Relaxed structures from a DFT study of the aqueous cleavage of the In-O bond of In(OH)2(H2O)-OGa(OH)2(H2O) (a cluster model of an oxide of In, Ga, Zn or Sn, such as IGZO or ITO) by F⁻; 3 further explicit waters

They can include metastable forms and fragments. Learned potentials proposed many of the starting structures.

The reactants' complex (1 F, 1 Ga, 14 H, 1 In and 10 O atoms, charge -1, singlet), relaxed in B3LYP-D4 in a continuum of water:
27
pbc="F F F"
O -2.14 1.494 -1.705
Ga -0.473 0.699 -1.984
O -0.543 -1.147 -2.176
O 0.498 1.298 -3.43
O 0.386 1.168 -0.357
In -0.432 0.645 1.559
O -2.356 1.663 0.872
O -1.332 -1.218 1.537
O 1.59 -0.303 2.034
F 2.791 0.285 -0.128
O -0.32 2.004 3.092
O 1.875 -2.012 -1.151
O 0.816 -2.846 1.294
H -2.382 2.599 1.126
H -1.177 -1.534 -1.554
H -2.854 1.058 -2.194
H 0.637 2.256 -3.395
H -2.376 1.641 -0.143
H -2.107 -1.208 0.955
H 1.024 -1.73 -1.568
H 2.183 -0.071 1.248
H 0.491 1.843 3.599
H 1.353 0.899 -0.361
H -0.06 -2.38 1.3
H 2.271 -1.172 -0.811
H 1.191 -2.652 0.401
H 1.45 -1.28 1.941

The products' complex (1 F, 1 Ga, 14 H, 1 In and 10 O atoms, charge -1, singlet), relaxed in B3LYP-D4 in a continuum of water:
27
pbc="F F F"
O -0.851 -1.217 -1.377
Ga -0.071 0.34 -2.121
O 0.655 0.019 -3.796
O -1.478 1.576 -2.115
O 1.349 0.874 -1.059
In 0.18 -0.542 2.08
O -1.846 -0.527 1.004
O -0.548 -1.302 3.841
O 0.647 -2.095 0.563
F 2.223 -0.689 2.584
O 0.373 1.447 1.484
O 3.056 -0.974 -0.022
O -2.043 2.13 0.501
H -2.103 0.429 0.89
H -0.029 -0.207 -4.442
H -1.302 -1.778 -2.025
H -1.251 2.373 -2.615
H -1.662 -0.828 0.07
H -1.514 -1.354 3.786
H 3.006 -0.758 0.934
H 1.582 -1.923 0.274
H 1.027 1.912 2.027
H 1.024 1.182 -0.18
H -1.875 2.005 -0.47
H 2.497 -0.275 -0.459
H -1.139 2.087 0.901
H 0.093 -1.906 -0.258

An intermediate (1 F, 1 Ga, 14 H, 1 In and 10 O atoms, charge -1, singlet), relaxed in B3LYP-D4 in a continuum of water:
27
pbc="F F F"
O -1.307 -1.196 -1.484
Ga -0.51 0.425 -1.971
O 0.383 0.436 -3.585
O -1.777 1.783 -1.939
O 0.645 0.609 -0.485
In 0.28 -0.2 1.582
O -1.955 -0.435 1.027
O 2.393 -0.271 1.807
O 0.313 -2.197 0.426
F -0.156 -1.257 3.33
O -0.242 1.733 2.282
O 3.01 -2.19 0.114
O -2.375 2.238 0.724
H -2.307 0.49 0.935
H 1.103 -0.212 -3.595
H -1.826 -1.617 -2.185
H -1.514 2.535 -2.49
H -1.97 -0.801 0.106
H 2.622 -0.501 2.719
H 3.332 -1.776 -0.7
H 1.255 -2.327 0.144
H 0.543 2.3 2.267
H 1.024 1.499 -0.422
H -2.112 2.189 -0.227
H 2.894 -1.432 0.77
H -1.527 2.217 1.249
H -0.217 -2.039 -0.397
